Relaxed point defects in Hf3N4 (Imma)

Each is one defect in a periodic cell, named by the atoms that it adds and removes. Nearby atoms may have rearranged, and its site needn't be the most stable one. Unless it was free, the lattice is the bulk crystal's, which may come from another functional.

One N vacancy (Hf48N63), relaxed in r2SCAN:
111
Lattice="-6.348 0 -9.0294 -6.348 0 9.0294 -12.6959 12.9231 0" pbc="T T T"
N -6.328 0.186 -6.862
N -15.872 9.704 -6.886
Hf -7.932 1.654 -6.78
Hf -11.11 4.812 -6.771
N -12.696 6.283 -6.838
N -9.517 3.229 -6.624
Hf -12.695 7.979 -5.607
Hf -19.036 11.415 -5.609
Hf -15.877 9.69 -4.8
N -10.991 1.611 -4.582
N -8.045 1.614 -4.592
N -10.987 4.837 -4.574
N -8.051 4.837 -4.577
Hf -9.526 6.457 -4.499
N -17.34 8.081 -4.454
N -14.4 8.075 -4.455
N -17.333 11.314 -4.454
N -14.394 11.317 -4.451
Hf -15.845 12.917 -4.488
Hf -9.528 3.215 -4.234
Hf -6.364 1.516 -3.408
Hf -12.695 4.958 -3.43
N -12.687 3.249 -2.36
N -6.355 3.238 -2.363
N -15.862 9.696 -2.406
N -15.87 6.635 -2.332
N -9.524 6.623 -2.322
Hf -17.458 8.115 -2.255
Hf -14.282 8.105 -2.267
Hf -11.107 8.119 -2.264
Hf -14.279 11.246 -2.275
Hf -20.623 11.264 -2.259
Hf -17.456 11.269 -2.258
N -22.207 12.762 -2.326
N -15.864 12.752 -2.329
N -12.694 6.636 -2.184
N -19.04 12.748 -2.188
N -9.546 3.174 -2.128
N -19.042 9.693 -2.109
N -12.693 9.696 -2.107
Hf -9.526 1.481 -1.074
Hf -3.174 1.511 -1.089
Hf -9.531 4.923 -1.094
Hf -15.89 4.955 -1.096
Hf -6.351 3.233 -0.277
Hf -12.796 3.304 -0.287
N -20.512 8.078 -0.063
N -17.573 8.074 -0.062
N -14.162 8.081 -0.06
N -11.226 8.082 -0.06
N -20.518 11.312 -0.065
N -17.574 11.31 -0.064
N -14.164 11.323 -0.061
N -11.23 11.329 -0.064
N -14.138 1.617 0.047
Hf -12.688 6.484 0.002
Hf -19.043 12.92 -0.006
Hf -12.753 12.868 -0.002
N -7.832 1.61 0.054
N -4.879 1.615 0.06
N -11.24 4.836 0.051
N -7.828 4.846 0.06
N -4.886 4.845 0.065
N -14.178 4.853 0.059
Hf -19.048 9.692 0.279
Hf -12.686 9.678 0.28
Hf -15.87 7.974 1.092
Hf -9.517 7.982 1.091
Hf -22.221 11.426 1.089
Hf -15.881 11.404 1.095
N -12.678 3.216 2.07
N -6.35 3.23 2.102
N -6.351 0.177 2.186
Hf -11.106 4.806 2.241
Hf -7.933 4.819 2.25
N -12.694 6.284 2.19
N -15.872 9.69 2.151
N -9.536 0.195 2.325
N -3.167 0.177 2.316
Hf -7.94 1.649 2.256
Hf -4.765 1.647 2.254
Hf -14.287 4.827 2.285
N -15.866 6.28 2.326
N -9.524 6.285 2.318
Hf -11.115 1.649 2.37
N -9.528 3.219 2.398
N -19.043 9.696 2.366
N -12.696 9.698 2.365
Hf -12.697 7.979 3.424
Hf -19.036 11.413 3.422
Hf -15.862 9.69 4.24
N -10.989 4.84 4.445
N -8.056 4.843 4.447
N -11.002 1.618 4.455
N -8.043 1.618 4.458
Hf -9.53 6.463 4.507
Hf -15.864 12.918 4.508
N -17.339 8.072 4.579
N -14.4 8.071 4.579
N -17.334 11.313 4.58
N -14.393 11.31 4.573
Hf -9.497 3.247 4.802
Hf -6.335 1.522 5.62
Hf -12.691 4.95 5.603
N -15.868 9.693 6.621
N -12.692 6.635 6.842
Hf -14.282 8.11 6.774
Hf -17.45 11.278 6.771
N -9.518 3.23 6.886
N -19.032 12.761 6.86
Hf -12.698 6.464 9.024
